Relaxed crystal structures

K2Mn3V2O8(CO3) (P63/m), relaxed in r2SCAN+U:
{"group": "P6_3/m", "cell": {"a": 5.203, "c": 22.326}, "sites": [["K", "4f", "1/3", "2/3", 0.6582], ["Mn", "2a", 0, 0, 0.25], ["Mn", "4f", "1/3", "2/3", 0.0046], ["V", "4e", 0, 0, 0.0799], ["C", "2c", "1/3", "2/3", 0.25], ["O", "4e", 0, 0, 0.1556], ["O", "6h", 0.0681, 0.442, 0.25], ["O", "12i", 0.0109, 0.6903, 0.5547]]}

KMn2O3 (Cmc21), relaxed in r2SCAN+U:
{"group": "Cmc2_1", "cell": {"a": 10.457, "b": 6.217, "c": 5.594}, "sites": [["K", "4a", 0, 0.1739, 0], ["Mn", "8b", 0.1758, 0.3424, 0.4898], ["O", "4a", 0, 0.2561, 0.4938], ["O", "8b", 0.2312, 0.3914, 0.1556]]}

Mn6VO8 (P-42m), relaxed in r2SCAN+U:
{"group": "P-42m", "cell": {"a": 4.739, "c": 9.21}, "sites": [["V", "1a", 0, 0, 0], ["Mn", "4m", 0, 0.5, 0.2427], ["Mn", "1c", 0, 0, 0.5], ["Mn", "1b", 0.5, 0.5, 0.5], ["O", "4n", 0.2097, 0.2097, 0.1218], ["O", "4n", 0.2517, 0.2517, 0.6286]]}

Mn15V2O20 (P-4), relaxed in r2SCAN+U:
{"group": "P-4", "cell": {"a": 4.734, "c": 23.077}, "sites": [["Mn", "1a", 0, 0, 0], ["Mn", "2e", 0, 0, 0.1902], ["Mn", "2f", 0.5, 0.5, 0.1933], ["Mn", "2g", 0, 0.5, 0.2937], ["Mn", "2g", 0, 0.5, 0.7046], ["Mn", "2e", 0, 0, 0.3971], ["Mn", "2f", 0.5, 0.5, 0.3974], ["Mn", "2g", 0, 0.5, 0.4999], ["V", "2g", 0, 0.5, 0.0964], ["O", "4h", 0.1831, 0.275, 0.0554], ["O", "4h", 0.2147, 0.7034, 0.1438], ["O", "4h", 0.2507, 0.2435, 0.2431], ["O", "4h", 0.2487, 0.7477, 0.3459], ["O", "4h", 0.25, 0.2493, 0.4486]]}

MnO (P3), relaxed in r2SCAN+U:
{"group": "P3", "cell": {"a": 13.383, "c": 3.252}, "sites": [["Mn", "1a", 0, 0, 0], ["Mn", "3d", 0.0789, 0.4243, 0.4222], ["Mn", "3d", 0.0885, 0.8221, 0.942], ["Mn", "3d", 0.1924, 0.6622, 0.9038], ["Mn", "3d", 0.2468, 0.0845, 0.4406], ["Mn", "3d", 0.4312, 0.3605, 0.4445], ["Mn", "3d", 0.5056, 0.186, 0.926], ["O", "1b", "1/3", "2/3", 0.1317], ["O", "3d", 0.0018, 0.1462, 0.9409], ["O", "3d", 0.0862, 0.5801, 0.4217], ["O", "3d", 0.1624, 0.4082, 0.9229], ["O", "3d", 0.255, 0.24, 0.442], ["O", "3d", 0.404, 0.0973, 0.425], ["O", "3d", 0.5196, 0.3471, 0.9373]]}

Mn7O8 (P-42m), relaxed in r2SCAN+U:
{"group": "P-42m", "cell": {"a": 4.693, "c": 9.377}, "sites": [["Mn", "1a", 0, 0, 0], ["Mn", "4m", 0, 0.5, 0.2439], ["Mn", "1c", 0, 0, 0.5], ["Mn", "1b", 0.5, 0.5, 0.5], ["O", "4n", 0.2039, 0.2039, 0.1263], ["O", "4n", 0.252, 0.252, 0.6279]]}

Mn18VO20 (P-42m), relaxed in r2SCAN+U:
{"group": "P-42m", "cell": {"a": 4.776, "c": 23.037}, "sites": [["V", "1a", 0, 0, 0], ["Mn", "4m", 0, 0.5, 0.0961], ["Mn", "2g", 0, 0, 0.1982], ["Mn", "2h", 0.5, 0.5, 0.197], ["Mn", "4m", 0, 0.5, 0.2996], ["Mn", "2g", 0, 0, 0.3997], ["Mn", "2h", 0.5, 0.5, 0.3998], ["Mn", "2f", 0.5, 0, 0.5], ["O", "4n", 0.2088, 0.2088, 0.0484], ["O", "4n", 0.251, 0.251, 0.8531], ["O", "4n", 0.2492, 0.2492, 0.2482], ["O", "4n", 0.2502, 0.2502, 0.6504], ["O", "4n", 0.2499, 0.2499, 0.4499]]}
